Relaxed surfaces of Pd6Si (Cmcm)

Miller indices refer to the conventional cell with roughly a = 7.8 Å, b = 6.4 Å, c = 8.5 Å. A slab's termination, or an adsorbate's site, needn't be the most stable one. Unless it was free, the lattice is the bulk crystal's, which may come from another functional.

A (110) slab (24 Pd and 4 Si atoms), relaxed in r2SCAN:
28
Lattice="4.9996 0 0 0 8.407 0 0 0 24.4228" pbc="T T F"
Pd 0.049 6.305 7.513
Pd 2.462 4.921 8.039
Pd 2.462 7.689 8.039
Pd 4.974 0.281 8.742
Pd 4.974 3.923 8.742
Pd 1.988 2.102 9.261
Si 3.759 6.305 9.458
Si 4.16 2.102 9.944
Pd 1.009 6.305 10.236
Pd 3.03 4.442 10.688
Pd 3.03 8.169 10.688
Pd 0.509 0.771 11.382
Pd 0.509 3.433 11.382
Pd 2.978 2.102 12.089
Pd 4.296 6.305 12.333
Pd 1.765 4.974 13.041
Pd 1.765 7.636 13.041
Pd 4.244 0.238 13.735
Pd 4.244 3.965 13.735
Pd 1.265 2.102 14.187
Si 3.114 6.305 14.479
Si 3.515 2.102 14.965
Pd 0.287 6.305 15.161
Pd 2.3 4.484 15.68
Pd 2.3 8.126 15.68
Pd 4.812 0.718 16.384
Pd 4.812 3.485 16.384
Pd 2.225 2.102 16.91

A (110) slab with O added as an adsorbate (1 O, 48 Pd and 8 Si atoms), relaxed in r2SCAN with the first 28 atoms held:
57
Lattice="4.9996 8.407 0 -4.9996 8.407 0 0 0 24.4228" pbc="T T F"
Pd 0.049 6.305 6.263
Pd 0.049 14.712 6.263
Pd -2.538 4.921 6.789
Pd 2.462 4.921 6.789
Pd -2.538 7.689 6.789
Pd 2.462 7.689 6.789
Pd -0.026 0.281 7.492
Pd -0.026 3.923 7.492
Pd -0.026 8.688 7.492
Pd -0.026 12.33 7.492
Pd -3.012 10.509 8.011
Pd 1.988 10.509 8.011
Si -1.24 6.305 8.208
Si -1.24 14.712 8.208
Si -0.84 2.102 8.694
Si -0.84 10.509 8.694
Pd 1.009 6.305 8.986
Pd 1.009 14.712 8.986
Pd -1.97 4.442 9.438
Pd -1.97 8.169 9.438
Pd 3.03 8.169 9.438
Pd -1.97 12.849 9.438
Pd 0.509 3.433 10.132
Pd -4.49 9.178 10.132
Pd 0.509 9.178 10.132
Pd 0.509 11.84 10.132
Pd -0.703 6.305 11.083
Pd -0.703 14.712 11.083
Pd -2.017 10.51 10.856
Pd 2.983 10.507 10.856
Pd 1.799 4.956 11.784
Pd -3.248 7.609 11.777
Pd 1.799 7.654 11.784
Pd 1.751 13.408 11.777
Pd -0.804 4.016 12.474
Pd -0.804 8.595 12.474
Pd 4.288 8.708 12.553
Pd -0.711 12.309 12.553
Pd 1.226 2.271 12.928
Pd 1.226 10.34 12.928
Si 3.142 6.305 13.194
Si -1.865 6.305 13.276
Pd 0.359 6.305 13.805
Si -1.571 10.461 13.782
Si 3.428 10.556 13.782
Pd 0.239 14.712 13.953
Pd -2.911 8.476 14.317
Pd 2.089 12.541 14.317
Pd 2.33 4.549 14.465
Pd 2.33 8.062 14.465
O -2.579 6.305 14.769
Pd -0.222 3.613 15.097
Pd -0.222 8.997 15.097
Pd -0.303 0.861 15.25
Pd -0.303 11.749 15.25
Pd 2.114 10.343 15.778
Pd -2.886 10.675 15.778

A (110) slab with O added as an adsorbate (1 O, 48 Pd and 8 Si atoms), relaxed in r2SCAN with the first 28 atoms held:
57
Lattice="4.9996 8.407 0 -4.9996 8.407 0 0 0 24.4228" pbc="T T F"
Pd 0.049 6.305 6.263
Pd 0.049 14.712 6.263
Pd -2.538 4.921 6.789
Pd 2.462 4.921 6.789
Pd -2.538 7.689 6.789
Pd 2.462 7.689 6.789
Pd -0.026 0.281 7.492
Pd -0.026 3.923 7.492
Pd -0.026 8.688 7.492
Pd -0.026 12.33 7.492
Pd -3.012 10.509 8.011
Pd 1.988 10.509 8.011
Si -1.24 6.305 8.208
Si -1.24 14.712 8.208
Si -0.84 2.102 8.694
Si -0.84 10.509 8.694
Pd 1.009 6.305 8.986
Pd 1.009 14.712 8.986
Pd -1.97 4.442 9.438
Pd -1.97 8.169 9.438
Pd 3.03 8.169 9.438
Pd -1.97 12.849 9.438
Pd 0.509 3.433 10.132
Pd -4.49 9.178 10.132
Pd 0.509 9.178 10.132
Pd 0.509 11.84 10.132
Pd -0.703 6.305 11.083
Pd -0.703 14.712 11.083
Pd 2.971 10.517 10.831
Pd -2.001 10.499 10.86
Pd 1.756 4.969 11.792
Pd 1.754 7.607 11.762
Pd 1.758 13.443 11.759
Pd -3.231 7.729 11.881
Pd -0.769 3.964 12.486
Pd -0.731 8.612 12.528
Pd 4.207 8.647 12.459
Pd -0.754 12.402 12.477
Pd -3.75 10.5 12.907
Pd 1.244 10.537 12.909
Si -1.875 6.293 13.213
Si 3.098 6.313 13.253
Si -1.486 10.512 13.669
Si 3.478 10.503 13.715
Pd 0.286 6.285 13.937
Pd 0.282 14.687 13.889
Pd 2.237 4.435 14.388
Pd 2.226 8.182 14.366
Pd 2.303 12.882 14.415
Pd -2.641 8.025 14.57
Pd -0.25 0.543 15.099
Pd -0.2 3.396 15.145
Pd -0.221 11.93 15.111
Pd -0.186 9.171 15.162
Pd -2.681 10.536 15.688
Pd 2.19 10.523 15.665
O -3.613 8.849 16.239

A (110) slab with OH added as an adsorbate (1 H, 1 O, 48 Pd and 8 Si atoms), relaxed in r2SCAN with the first 28 atoms held:
58
Lattice="4.9996 8.407 0 -4.9996 8.407 0 0 0 24.4228" pbc="T T F"
Pd 0.049 6.305 6.263
Pd 0.049 14.712 6.263
Pd -2.538 4.921 6.789
Pd 2.462 4.921 6.789
Pd -2.538 7.689 6.789
Pd 2.462 7.689 6.789
Pd -0.026 0.281 7.492
Pd -0.026 3.923 7.492
Pd -0.026 8.688 7.492
Pd -0.026 12.33 7.492
Pd -3.012 10.509 8.011
Pd 1.988 10.509 8.011
Si -1.24 6.305 8.208
Si -1.24 14.712 8.208
Si -0.84 2.102 8.694
Si -0.84 10.509 8.694
Pd 1.009 6.305 8.986
Pd 1.009 14.712 8.986
Pd -1.97 4.442 9.438
Pd -1.97 8.169 9.438
Pd 3.03 8.169 9.438
Pd -1.97 12.849 9.438
Pd 0.509 3.433 10.132
Pd -4.49 9.178 10.132
Pd 0.509 9.178 10.132
Pd 0.509 11.84 10.132
Pd -0.703 6.305 11.083
Pd -0.703 14.712 11.083
Pd -2.025 10.525 10.844
Pd 2.975 10.492 10.844
Pd 1.749 4.965 11.801
Pd -3.232 7.582 11.756
Pd 1.749 7.645 11.801
Pd 1.768 13.435 11.756
Pd -0.837 4.002 12.42
Pd -0.837 8.608 12.42
Pd 4.268 8.632 12.508
Pd -0.731 12.385 12.508
Pd 1.202 2.192 12.88
Pd 1.202 10.418 12.88
Si 3.118 6.305 13.195
Si -1.537 10.482 13.639
Si 3.462 10.535 13.639
Pd 0.156 6.305 13.813
Pd 0.276 14.712 13.891
Pd -2.85 8.151 14.327
Pd 2.149 12.866 14.327
Pd 2.283 4.554 14.444
Pd 2.283 8.056 14.444
Pd -0.263 0.838 15.14
Pd -0.285 3.634 15.051
Si -1.703 6.305 15.103
Pd -0.285 8.976 15.051
Pd -0.263 11.772 15.14
Pd -2.848 10.536 15.572
Pd 2.152 10.481 15.572
O -1.513 6.305 16.744
H -2.31 6.305 17.281

A (110) slab with OH added as an adsorbate (1 H, 1 O, 48 Pd and 8 Si atoms), relaxed in r2SCAN with the first 28 atoms held:
58
Lattice="4.9996 8.407 0 -4.9996 8.407 0 0 0 24.4228" pbc="T T F"
Pd 0.049 6.305 6.263
Pd 0.049 14.712 6.263
Pd -2.538 4.921 6.789
Pd 2.462 4.921 6.789
Pd -2.538 7.689 6.789
Pd 2.462 7.689 6.789
Pd -0.026 0.281 7.492
Pd -0.026 3.923 7.492
Pd -0.026 8.688 7.492
Pd -0.026 12.33 7.492
Pd -3.012 10.509 8.011
Pd 1.988 10.509 8.011
Si -1.24 6.305 8.208
Si -1.24 14.712 8.208
Si -0.84 2.102 8.694
Si -0.84 10.509 8.694
Pd 1.009 6.305 8.986
Pd 1.009 14.712 8.986
Pd -1.97 4.442 9.438
Pd -1.97 8.169 9.438
Pd 3.03 8.169 9.438
Pd -1.97 12.849 9.438
Pd 0.509 3.433 10.132
Pd -4.49 9.178 10.132
Pd 0.509 9.178 10.132
Pd 0.509 11.84 10.132
Pd -0.703 6.305 11.083
Pd -0.703 14.712 11.083
Pd -2.046 10.517 10.794
Pd 3.017 10.496 10.874
Pd 1.728 5.151 11.706
Pd -3.265 7.548 11.733
Pd 1.762 13.311 11.842
Pd 1.787 7.876 12.044
Pd -0.848 8.66 12.417
Pd -0.711 4.007 12.477
Pd -0.851 12.36 12.453
Pd 4.317 8.617 12.566
Pd 1.28 2.153 12.911
Pd 1.202 10.564 12.856
Si 3.174 6.286 13.156
Si -1.952 6.316 13.273
Si 3.512 10.54 13.633
Si -1.5 10.486 13.751
Pd 0.239 6.324 13.86
Pd 0.304 14.646 13.993
Pd 2.256 4.528 14.396
Pd -2.805 8.197 14.356
Pd 2.312 12.828 14.453
Pd 2.53 7.623 14.844
Pd -0.197 8.976 15.009
Pd -0.195 3.507 15.111
Pd -0.208 11.882 15.1
Pd -0.195 0.771 15.165
Pd 2.232 10.375 15.521
Pd -2.81 10.559 15.663
O 1.359 8.615 16.488
H 1.289 8.453 17.432

A (110) slab with OH added as an adsorbate (1 H, 1 O, 48 Pd and 8 Si atoms), relaxed in r2SCAN with the first 28 atoms held:
58
Lattice="4.9996 8.407 0 -4.9996 8.407 0 0 0 24.4228" pbc="T T F"
Pd 0.049 6.305 6.263
Pd 0.049 14.712 6.263
Pd -2.538 4.921 6.789
Pd 2.462 4.921 6.789
Pd -2.538 7.689 6.789
Pd 2.462 7.689 6.789
Pd -0.026 0.281 7.492
Pd -0.026 3.923 7.492
Pd -0.026 8.688 7.492
Pd -0.026 12.33 7.492
Pd -3.012 10.509 8.011
Pd 1.988 10.509 8.011
Si -1.24 6.305 8.208
Si -1.24 14.712 8.208
Si -0.84 2.102 8.694
Si -0.84 10.509 8.694
Pd 1.009 6.305 8.986
Pd 1.009 14.712 8.986
Pd -1.97 4.442 9.438
Pd -1.97 8.169 9.438
Pd 3.03 8.169 9.438
Pd -1.97 12.849 9.438
Pd 0.509 3.433 10.132
Pd -4.49 9.178 10.132
Pd 0.509 9.178 10.132
Pd 0.509 11.84 10.132
Pd -0.703 6.305 11.083
Pd -0.703 14.712 11.083
Pd -2.01 10.502 10.846
Pd 2.977 10.51 10.834
Pd 1.768 4.973 11.795
Pd -3.226 7.65 11.806
Pd 1.757 7.633 11.785
Pd 1.763 13.385 11.788
Pd -0.754 3.954 12.48
Pd -0.731 8.634 12.531
Pd 4.228 8.64 12.473
Pd -0.756 12.373 12.467
Pd -3.746 10.487 12.919
Pd 1.28 10.517 12.943
Si -1.883 6.294 13.227
Si 3.109 6.321 13.237
Si -1.504 10.519 13.706
Si 3.52 10.499 13.722
Pd 0.293 6.28 13.901
Pd 0.289 14.694 13.906
Pd 2.303 4.48 14.429
Pd -2.695 8.102 14.44
Pd 2.277 8.145 14.418
Pd 2.311 12.884 14.429
Pd -0.17 0.683 15.113
Pd -0.188 3.479 15.129
Pd -0.193 11.913 15.1
Pd -0.231 9.12 15.168
Pd -2.803 10.503 15.645
Pd 2.32 10.532 15.733
O 0.86 9.479 16.923
H 0.359 10.072 17.495

A (110) slab (48 Pd and 8 Si atoms), relaxed in r2SCAN with the first 28 atoms held:
56
Lattice="4.9996 8.407 0 -4.9996 8.407 0 0 0 24.4228" pbc="T T F"
Pd 0.049 6.305 6.263
Pd 0.049 14.712 6.263
Pd -2.538 4.921 6.789
Pd 2.462 4.921 6.789
Pd -2.538 7.689 6.789
Pd 2.462 7.689 6.789
Pd -0.026 0.281 7.492
Pd -0.026 3.923 7.492
Pd -0.026 8.688 7.492
Pd -0.026 12.33 7.492
Pd -3.012 10.509 8.011
Pd 1.988 10.509 8.011
Si -1.24 6.305 8.208
Si -1.24 14.712 8.208
Si -0.84 2.102 8.694
Si -0.84 10.509 8.694
Pd 1.009 6.305 8.986
Pd 1.009 14.712 8.986
Pd -1.97 4.442 9.438
Pd -1.97 8.169 9.438
Pd 3.03 8.169 9.438
Pd -1.97 12.849 9.438
Pd 0.509 3.433 10.132
Pd -4.49 9.178 10.132
Pd 0.509 9.178 10.132
Pd 0.509 11.84 10.132
Pd -0.703 6.305 11.083
Pd -0.703 14.712 11.083
Pd -2.017 10.508 10.84
Pd 2.983 10.51 10.84
Pd 1.765 4.977 11.788
Pd -3.234 7.635 11.794
Pd 1.765 7.633 11.788
Pd 1.766 13.382 11.794
Pd -0.751 3.964 12.489
Pd -0.751 8.646 12.489
Pd 4.243 8.643 12.482
Pd -0.756 12.374 12.482
Pd -3.733 10.5 12.932
Pd 1.266 10.517 12.932
Si -1.874 6.305 13.23
Si 3.108 6.305 13.238
Si -1.485 10.511 13.717
Si 3.515 10.506 13.717
Pd 0.296 6.305 13.92
Pd 0.282 14.712 13.913
Pd 2.294 4.47 14.422
Pd -2.697 8.118 14.435
Pd 2.294 8.141 14.422
Pd 2.303 12.9 14.435
Pd -0.189 0.711 15.133
Pd -0.191 3.477 15.14
Pd -0.191 9.133 15.14
Pd -0.189 11.9 15.133
Pd -2.778 10.5 15.661
Pd 2.222 10.517 15.661

A (111) slab (36 Pd and 6 Si atoms), relaxed in r2SCAN with the first 21 atoms held:
42
Lattice="4.9996 0 0 0.9084 9.739 0 0 0 25.8956" pbc="T T F"
Pd 2.9 9.201 6.117
Pd 4.054 6.644 6.191
Pd 2.596 2.487 6.298
Pd 5.089 1.329 6.508
Pd 5.194 4.026 6.484
Si 5.099 8.836 6.611
Pd 1.517 7.032 7.094
Pd 2.666 4.78 7.647
Pd 3.054 0.732 8.298
Si 4.009 2.946 8.302
Pd 1.418 9.277 8.522
Pd 3.918 7.775 8.647
Pd 5.138 5.278 8.818
Pd 1.279 2.664 8.969
Pd 1.857 6.884 10.134
Pd 3.02 4.325 10.345
Pd 4.258 1.798 10.503
Pd 1.783 0.205 10.65
Si 4.173 6.54 10.722
Pd 5.162 8.854 10.928
Pd 0.492 4.617 11.432
Pd 1.801 2.478 11.919
Pd 3.057 7.949 12.509
Si 3.122 0.622 12.614
Pd 5.531 6.856 12.708
Pd 2.984 5.196 12.894
Pd 4.287 2.746 13.107
Pd 0.444 0.244 13.196
Pd 0.83 4.654 14.465
Pd 1.968 2.082 14.57
Pd 4.155 9.348 14.737
Pd 1.587 7.801 14.869
Pd 4.034 6.61 15.007
Si 3.093 4.374 15.17
Pd 4.436 2.569 15.827
Pd 0.619 0.312 16.305
Si 2.926 8.23 16.753
Pd 2.059 6.002 16.888
Pd 1.905 3.283 16.951
Pd 4.552 4.915 17.091
Pd 3.075 0.66 17.222
Pd 5.12 7.848 17.23

A (111) slab with O added as an adsorbate (1 O, 72 Pd and 12 Si atoms), relaxed in r2SCAN with the first 42 atoms held:
85
Lattice="-9.9992 0 0 4.0912 -9.739 0 0 0 25.8956" pbc="T T F"
Pd -8.008 -0.538 6.117
Pd -3.008 -0.538 6.117
Pd -6.854 -3.095 6.191
Pd -1.854 -3.095 6.191
Pd -3.312 -7.252 6.298
Pd 1.687 -7.252 6.298
Pd -5.818 -8.41 6.508
Pd -0.819 -8.41 6.508
Pd -5.713 -5.713 6.484
Pd -0.714 -5.713 6.484
Si -5.809 -0.903 6.611
Si -0.809 -0.903 6.611
Pd -4.391 -2.707 7.094
Pd 0.609 -2.707 7.094
Pd -3.242 -4.959 7.647
Pd 1.757 -4.959 7.647
Pd -2.854 -9.007 8.298
Pd 2.145 -9.007 8.298
Si -6.899 -6.793 8.302
Si -1.899 -6.793 8.302
Pd -9.49 -0.462 8.522
Pd -4.49 -0.462 8.522
Pd -6.989 -1.964 8.647
Pd -1.99 -1.964 8.647
Pd -5.77 -4.461 8.818
Pd -0.77 -4.461 8.818
Pd -4.629 -7.075 8.969
Pd 0.37 -7.075 8.969
Pd -4.051 -2.855 10.134
Pd 0.948 -2.855 10.134
Pd -2.888 -5.414 10.345
Pd 2.112 -5.414 10.345
Pd -6.649 -7.941 10.503
Pd -1.65 -7.941 10.503
Pd -4.125 -9.534 10.65
Pd 0.875 -9.534 10.65
Si -6.734 -3.199 10.722
Si -1.735 -3.199 10.722
Pd -5.745 -0.885 10.928
Pd -0.746 -0.885 10.928
Pd -5.416 -5.122 11.432
Pd -0.417 -5.122 11.432
Pd -4.104 -7.261 11.899
Pd 0.877 -7.27 11.894
Pd -7.858 -1.797 12.496
Pd -2.852 -1.825 12.515
Si -2.784 -9.13 12.621
Si 2.187 -9.135 12.63
Pd -5.373 -2.869 12.742
Pd -0.383 -2.887 12.718
Pd -2.891 -4.575 12.93
Pd -7.938 -4.542 12.888
Pd -6.645 -6.99 13.046
Pd -1.603 -7.038 13.1
Pd -0.453 -9.553 13.211
Pd -5.493 -9.492 13.183
Pd -5.106 -5.128 14.417
Pd -0.117 -5.093 14.445
Pd -3.929 -7.688 14.522
Pd 1.032 -7.643 14.534
Pd -6.744 -0.442 14.724
Pd -1.779 -0.403 14.737
Pd 0.685 -1.911 14.859
Pd -6.878 -3.17 15.007
Pd -4.268 -2.016 14.964
Pd -1.86 -3.136 15.072
Si -2.874 -5.387 15.209
Si 2.134 -5.384 15.153
Pd -6.509 -7.236 15.712
Pd -1.512 -7.154 15.838
Pd -0.296 -9.422 16.177
Pd -5.254 -9.402 16.353
Si -7.973 -1.524 16.738
Pd -3.95 -4.03 16.829
Pd -4.106 -6.709 16.947
Pd 0.956 -6.472 16.941
Pd 1.117 -3.743 16.864
Si -3.028 -1.414 16.997
Pd -6.469 -4.966 17.076
Pd -1.348 -4.821 17.11
Pd -2.776 -9.144 17.23
Pd 2.146 -9.04 17.215
Pd -0.763 -1.834 17.189
Pd -5.863 -2.029 17.303
O -3.806 -2.245 18.149

A (111) slab with OH added as an adsorbate (1 H, 1 O, 72 Pd and 12 Si atoms), relaxed in r2SCAN with the first 42 atoms held:
86
Lattice="-9.9992 0 0 4.0912 -9.739 0 0 0 25.8956" pbc="T T F"
Pd -8.008 -0.538 6.117
Pd -3.008 -0.538 6.117
Pd -6.854 -3.095 6.191
Pd -1.854 -3.095 6.191
Pd -3.312 -7.252 6.298
Pd 1.687 -7.252 6.298
Pd -5.818 -8.41 6.508
Pd -0.819 -8.41 6.508
Pd -5.713 -5.713 6.484
Pd -0.714 -5.713 6.484
Si -5.809 -0.903 6.611
Si -0.809 -0.903 6.611
Pd -4.391 -2.707 7.094
Pd 0.609 -2.707 7.094
Pd -3.242 -4.959 7.647
Pd 1.757 -4.959 7.647
Pd -2.854 -9.007 8.298
Pd 2.145 -9.007 8.298
Si -6.899 -6.793 8.302
Si -1.899 -6.793 8.302
Pd -9.49 -0.462 8.522
Pd -4.49 -0.462 8.522
Pd -6.989 -1.964 8.647
Pd -1.99 -1.964 8.647
Pd -5.77 -4.461 8.818
Pd -0.77 -4.461 8.818
Pd -4.629 -7.075 8.969
Pd 0.37 -7.075 8.969
Pd -4.051 -2.855 10.134
Pd 0.948 -2.855 10.134
Pd -2.888 -5.414 10.345
Pd 2.112 -5.414 10.345
Pd -6.649 -7.941 10.503
Pd -1.65 -7.941 10.503
Pd -4.125 -9.534 10.65
Pd 0.875 -9.534 10.65
Si -6.734 -3.199 10.722
Si -1.735 -3.199 10.722
Pd -5.745 -0.885 10.928
Pd -0.746 -0.885 10.928
Pd -5.416 -5.122 11.432
Pd -0.417 -5.122 11.432
Pd 0.976 -7.255 11.963
Pd -4.04 -7.245 11.96
Pd -7.917 -1.809 12.497
Pd -2.932 -1.799 12.487
Si -2.744 -9.087 12.562
Si 2.273 -9.116 12.581
Pd -5.441 -2.872 12.748
Pd -0.422 -2.852 12.731
Pd -7.961 -4.541 12.811
Pd -2.979 -4.534 12.8
Pd -5.448 -9.49 13.172
Pd -0.478 -9.458 13.189
Pd -1.495 -6.929 13.25
Pd -6.485 -6.965 13.278
Pd -3.868 -7.372 14.646
Pd 1.087 -7.365 14.639
Pd -4.985 -4.796 14.623
Pd 0.005 -4.8 14.594
Pd -6.958 -0.359 14.661
Pd -2.14 -0.3 14.67
Si -7.397 -5.48 14.917
Si -2.406 -5.448 14.917
Pd -2.126 -3.081 14.949
Pd -7.14 -3.13 15.028
Pd -4.533 -1.914 14.972
Pd 0.444 -1.938 15.046
Pd -5.728 -9.107 15.846
Pd -0.541 -9.226 16.02
Pd -1.055 -6.71 16.371
Pd -6.029 -6.649 16.428
Si -8.325 -0.791 16.764
Pd -3.54 -5.579 16.928
Pd 1.435 -5.59 16.905
Pd -3.131 -8.497 16.979
Pd 1.892 -8.414 16.988
Pd -1.056 -4.151 17.128
Pd -1.277 -1.392 17.128
Pd -6.037 -4.16 17.214
Pd -6.15 -1.462 17.161
Pd -3.623 -2.863 17.265
Pd -8.63 -2.926 17.457
Si -3.433 -0.58 17.687
O -3.829 -0.319 19.27
H -0.144 -9.212 19.485

A (111) slab with O added as an adsorbate (1 O, 72 Pd and 12 Si atoms), relaxed in r2SCAN with the first 42 atoms held:
85
Lattice="-9.9992 0 0 4.0912 -9.739 0 0 0 25.8956" pbc="T T F"
Pd -8.008 -0.538 6.117
Pd -3.008 -0.538 6.117
Pd -6.854 -3.095 6.191
Pd -1.854 -3.095 6.191
Pd -3.312 -7.252 6.298
Pd 1.687 -7.252 6.298
Pd -5.818 -8.41 6.508
Pd -0.819 -8.41 6.508
Pd -5.713 -5.713 6.484
Pd -0.714 -5.713 6.484
Si -5.809 -0.903 6.611
Si -0.809 -0.903 6.611
Pd -4.391 -2.707 7.094
Pd 0.609 -2.707 7.094
Pd -3.242 -4.959 7.647
Pd 1.757 -4.959 7.647
Pd -2.854 -9.007 8.298
Pd 2.145 -9.007 8.298
Si -6.899 -6.793 8.302
Si -1.899 -6.793 8.302
Pd -9.49 -0.462 8.522
Pd -4.49 -0.462 8.522
Pd -6.989 -1.964 8.647
Pd -1.99 -1.964 8.647
Pd -5.77 -4.461 8.818
Pd -0.77 -4.461 8.818
Pd -4.629 -7.075 8.969
Pd 0.37 -7.075 8.969
Pd -4.051 -2.855 10.134
Pd 0.948 -2.855 10.134
Pd -2.888 -5.414 10.345
Pd 2.112 -5.414 10.345
Pd -6.649 -7.941 10.503
Pd -1.65 -7.941 10.503
Pd -4.125 -9.534 10.65
Pd 0.875 -9.534 10.65
Si -6.734 -3.199 10.722
Si -1.735 -3.199 10.722
Pd -5.745 -0.885 10.928
Pd -0.746 -0.885 10.928
Pd -5.416 -5.122 11.432
Pd -0.417 -5.122 11.432
Pd -4.032 -7.253 11.994
Pd 0.951 -7.25 11.966
Pd -7.923 -1.82 12.479
Pd -2.912 -1.78 12.497
Si -2.73 -9.115 12.591
Si 2.25 -9.089 12.575
Pd -0.438 -2.87 12.749
Pd -5.408 -2.849 12.723
Pd -7.959 -4.552 12.792
Pd -2.957 -4.488 12.779
Pd -5.461 -9.481 13.165
Pd -0.472 -9.501 13.219
Pd -6.515 -6.961 13.268
Pd -1.494 -6.947 13.257
Pd -4.997 -4.883 14.517
Pd 0.039 -4.856 14.598
Pd 1.099 -7.501 14.657
Pd -3.827 -7.439 14.687
Pd -1.896 -0.414 14.663
Pd -7.104 -0.343 14.672
Si -7.502 -5.497 14.929
Si -2.493 -5.445 14.877
Pd -7.087 -3.141 14.932
Pd -2.073 -3.143 15.033
Pd -4.521 -2.019 15.045
Pd 0.534 -1.971 14.973
Pd -5.497 -9.253 15.932
Pd -0.755 -9.224 15.954
Pd -6.087 -6.766 16.297
Pd -1.169 -6.746 16.272
Si -3.236 -0.877 16.714
Pd 1.367 -5.786 16.932
Pd -3.626 -5.621 16.897
Pd 1.939 -8.608 16.997
Pd -6.07 -4.249 17.097
Pd -6.331 -1.52 17.081
Pd -3.141 -8.397 17.177
Pd -1.099 -4.314 17.214
Pd -1.04 -1.588 17.2
Pd -8.645 -3.115 17.258
Pd -3.61 -2.975 17.463
Si -8.612 -0.848 17.551
O -4.019 -9.609 18.707

A (111) slab (72 Pd and 12 Si atoms), relaxed in r2SCAN with the first 42 atoms held:
84
Lattice="-9.9992 0 0 4.0912 -9.739 0 0 0 25.8956" pbc="T T F"
Pd -8.008 -0.538 6.117
Pd -3.008 -0.538 6.117
Pd -6.854 -3.095 6.191
Pd -1.854 -3.095 6.191
Pd -3.312 -7.252 6.298
Pd 1.687 -7.252 6.298
Pd -5.818 -8.41 6.508
Pd -0.819 -8.41 6.508
Pd -5.713 -5.713 6.484
Pd -0.714 -5.713 6.484
Si -5.809 -0.903 6.611
Si -0.809 -0.903 6.611
Pd -4.391 -2.707 7.094
Pd 0.609 -2.707 7.094
Pd -3.242 -4.959 7.647
Pd 1.757 -4.959 7.647
Pd -2.854 -9.007 8.298
Pd 2.145 -9.007 8.298
Si -6.899 -6.793 8.302
Si -1.899 -6.793 8.302
Pd -9.49 -0.462 8.522
Pd -4.49 -0.462 8.522
Pd -6.989 -1.964 8.647
Pd -1.99 -1.964 8.647
Pd -5.77 -4.461 8.818
Pd -0.77 -4.461 8.818
Pd -4.629 -7.075 8.969
Pd 0.37 -7.075 8.969
Pd -4.051 -2.855 10.134
Pd 0.948 -2.855 10.134
Pd -2.888 -5.414 10.345
Pd 2.112 -5.414 10.345
Pd -6.649 -7.941 10.503
Pd -1.65 -7.941 10.503
Pd -4.125 -9.534 10.65
Pd 0.875 -9.534 10.65
Si -6.734 -3.199 10.722
Si -1.735 -3.199 10.722
Pd -5.745 -0.885 10.928
Pd -0.746 -0.885 10.928
Pd -5.416 -5.122 11.432
Pd -0.417 -5.122 11.432
Pd -4.033 -7.249 11.953
Pd 0.963 -7.248 11.952
Pd -7.923 -1.817 12.487
Pd -2.924 -1.821 12.484
Si -2.743 -9.098 12.572
Si 2.252 -9.094 12.571
Pd -7.956 -4.537 12.804
Pd -2.954 -4.538 12.805
Pd -5.429 -2.854 12.757
Pd -0.431 -2.855 12.757
Pd -5.473 -9.507 13.171
Pd -0.469 -9.512 13.179
Pd -6.48 -6.968 13.245
Pd -1.478 -6.972 13.246
Pd -3.863 -7.412 14.628
Pd 1.135 -7.42 14.627
Pd -4.982 -4.841 14.581
Pd 0.019 -4.842 14.582
Pd -7.027 -0.401 14.66
Pd -2.011 -0.415 14.653
Si -7.399 -5.509 14.892
Si -2.396 -5.508 14.892
Pd -7.108 -3.159 15.032
Pd -2.108 -3.162 15.036
Pd -4.51 -1.975 15.071
Pd 0.495 -1.972 15.065
Pd -5.706 -9.117 15.855
Pd -0.711 -9.121 15.866
Pd -6.036 -6.662 16.419
Pd -1.036 -6.665 16.419
Si -8.316 -0.784 16.82
Si -3.302 -0.789 16.807
Pd -3.531 -5.58 16.901
Pd 1.467 -5.581 16.901
Pd -3.168 -8.461 17.003
Pd 1.835 -8.464 16.998
Pd -5.964 -4.157 17.193
Pd -0.966 -4.163 17.198
Pd -6.122 -1.439 17.19
Pd -1.11 -1.446 17.191
Pd -8.544 -2.935 17.488
Pd -3.539 -2.931 17.495

A (110) slab with Pd2 beyond the crystal's formula (50 Pd and 8 Si atoms), relaxed in r2SCAN:
58
Lattice="8.407 0 0 0 9.9992 0 0 0 24.4228" pbc="T T F"
Pd 6.305 4.879 7.448
Pd 6.305 9.831 7.514
Pd 2.102 6.284 7.584
Pd 4.949 2.424 7.988
Pd 7.661 2.424 7.988
Pd 4.886 7.422 7.996
Pd 7.724 7.422 7.996
Pd 0.15 4.854 8.832
Pd 4.054 4.854 8.832
Pd 0.236 9.96 8.78
Pd 3.968 9.96 8.78
Pd 2.102 2.989 9.229
Si 6.305 6.162 9.441
Si 6.305 1.154 9.48
Pd 2.102 8.124 9.468
Si 2.102 0.827 9.932
Si 2.102 5.817 9.883
Pd 6.305 8.9 10.245
Pd 6.305 3.923 10.256
Pd 4.399 1.998 10.635
Pd 8.211 1.998 10.635
Pd 4.404 6.953 10.652
Pd 8.206 6.953 10.652
Pd 0.796 4.507 11.434
Pd 3.407 4.507 11.434
Pd 0.765 9.538 11.438
Pd 3.438 9.538 11.438
Pd 2.102 2.026 12.132
Pd 2.102 7.01 12.168
Pd 6.305 0.715 12.255
Pd 6.305 5.698 12.291
Pd 5 3.217 12.989
Pd 7.611 3.217 12.989
Pd 4.969 8.186 12.984
Pd 7.642 8.186 12.984
Pd 0.201 0.772 13.771
Pd 4.003 0.772 13.771
Pd 0.196 5.727 13.788
Pd 4.008 5.727 13.788
Pd 2.102 3.802 14.167
Pd 2.102 8.824 14.178
Si 6.305 1.907 14.54
Si 6.305 6.898 14.49
Si 2.102 6.571 14.943
Si 2.102 1.562 14.982
Pd 6.305 9.6 14.955
Pd 6.305 4.736 15.193
Pd 4.353 2.871 15.591
Pd 8.257 2.871 15.591
Pd 4.439 7.764 15.642
Pd 8.171 7.764 15.642
Pd 0.683 0.303 16.426
Pd 3.521 0.303 16.426
Pd 0.746 5.3 16.435
Pd 3.458 5.3 16.435
Pd 6.305 1.441 16.839
Pd 2.102 7.893 16.909
Pd 2.102 2.846 16.975
